Relaxed point defects in TiSiO4 (F-43m)

Each is one defect in a periodic cell, named by the atoms that it adds and removes. Nearby atoms may have rearranged, and its site needn't be the most stable one. Unless it was free, the lattice is the bulk crystal's, which may come from another functional.

One O vacancy (O47Si12Ti12), relaxed in r2SCAN:
71
Lattice="0 7.8897 -7.8897 0 -7.8897 -7.8897 -11.8345 0 -19.7242" pbc="T T T"
O -10.801 -2.909 -30.52
Si -9.858 -1.977 -29.584
O -10.795 -1.038 -28.65
O -10.795 1.029 -26.571
O -8.924 2.903 -26.574
Si -10.102 -6.119 -25.848
Si -9.853 1.964 -25.635
O -10.902 -5.087 -24.813
O -6.862 -1.045 -24.708
O -8.903 1.056 -24.682
O -10.798 2.903 -24.708
Ti -11.815 -3.987 -23.7
Ti -7.847 0.02 -23.643
O -10.818 -2.88 -22.619
O -8.914 -1.008 -22.61
O -6.73 1.033 -22.629
O -8.933 6.847 -22.64
Si -9.866 -1.947 -21.686
Si -5.842 1.997 -21.663
O -6.901 -5.02 -20.81
O -8.941 -2.902 -20.756
O -8.93 4.966 -20.763
O -10.708 -0.951 -20.683
O -4.883 1.106 -20.695
O -6.844 2.887 -20.749
Ti -7.891 -3.96 -19.744
Ti -3.879 0.02 -19.654
Ti -7.965 3.857 -19.715
Ti -11.701 0.11 -19.614
O -9.095 2.742 -18.85
O -6.801 -2.942 -18.728
O -4.969 -1.03 -18.681
O -6.965 4.878 -18.594
O -2.799 0.945 -18.524
Si -5.916 -1.982 -17.768
Si -5.977 5.864 -17.766
O -9.112 0.868 -16.981
O -6.899 -1.06 -16.871
O -4.985 -2.894 -16.801
O -2.871 2.93 -16.773
O -4.989 4.974 -16.834
Ti -7.981 -0.007 -15.881
Ti -3.893 -3.889 -15.772
Ti -3.957 3.957 -15.764
O -2.786 -2.774 -14.856
O -6.942 1.1 -14.886
O -4.998 2.89 -14.756
O -4.9 -4.91 -14.668
O -2.954 5.012 -14.699
O -0.897 -0.879 -14.584
Si -5.985 1.942 -13.884
Si -1.918 -1.896 -13.804
O -5.084 0.953 -12.958
O -1.038 -2.888 -12.875
O -2.915 -1.014 -12.878
O -2.854 6.873 -12.82
Ti -4.026 -0.019 -11.863
O -5.075 -1.116 -10.879
O -1.033 -4.985 -10.79
O -3.012 1.05 -10.803
O -1.06 2.873 -10.843
Si -2.013 1.96 -9.894
Si -1.905 -5.899 -9.778
O -1.076 1.012 -8.963
O -2.904 2.927 -8.938
O -0.878 -6.688 -8.774
Ti -0.012 0.004 -7.901
O -1.043 -1.043 -6.858
Si -1.967 -1.969 -5.899
O -1.02 -2.928 -4.996
Ti -0.001 3.948 -3.948
